Relaxed structures: R-3m Bi(0001) on P-3m1 SrMg2As2(0001)

1 cell of Bi(0001) on 1 of SrMg2As2(0001), with [2-1-10] along [11-20]; the film is strained by −2.7% and −2.7% in the plane and +4.0% along its normal. The learned potential PET-MAD placed the film on the substrate, for up to three pairs of terminations. DFT then relaxed up to 6 Å on each side of the interface, with the rest of the substrate held and the rest of the film rigid, and the same atoms of each slab alone.

The interface (As6Bi6Mg6Sr3), relaxed in r2SCAN+rVV10:
21
Lattice="4.402 0 0 -2.201 3.8122 0 0 0 48" pbc="T T F"
Mg 2.197 1.274 7.438
As -0.003 2.544 8.025
Sr 0.001 0.004 10.035
As 2.201 1.271 11.954
Mg 0 2.542 12.761
Mg 2.201 1.271 14.659
As 0 2.542 15.466
Sr 0 0 17.405
As 2.201 1.271 19.343
Mg 0 2.542 20.15
Mg 2.201 1.271 22.048
As 0 2.541 22.853
Sr 2.2 3.812 24.79
As 2.2 1.27 26.777
Mg -0.001 2.541 27.408
Bi 0.006 2.519 30.45
Bi 2.202 3.793 32.094
Bi 2.168 1.271 34.682
Bi -0.043 2.548 36.345
Bi 4.349 0.003 38.951
Bi 2.149 1.274 40.611

The strained slab of R-3m Bi(0001) alone (Bi6), relaxed in r2SCAN+rVV10:
6
Lattice="4.402 0 0 -2.201 3.8122 0 0 0 24" pbc="T T F"
Bi -0.019 2.533 6.904
Bi 2.182 3.804 8.567
Bi 2.188 1.257 11.179
Bi -0.014 2.528 12.83
Bi 2.177 3.795 15.436
Bi 2.178 1.254 17.096
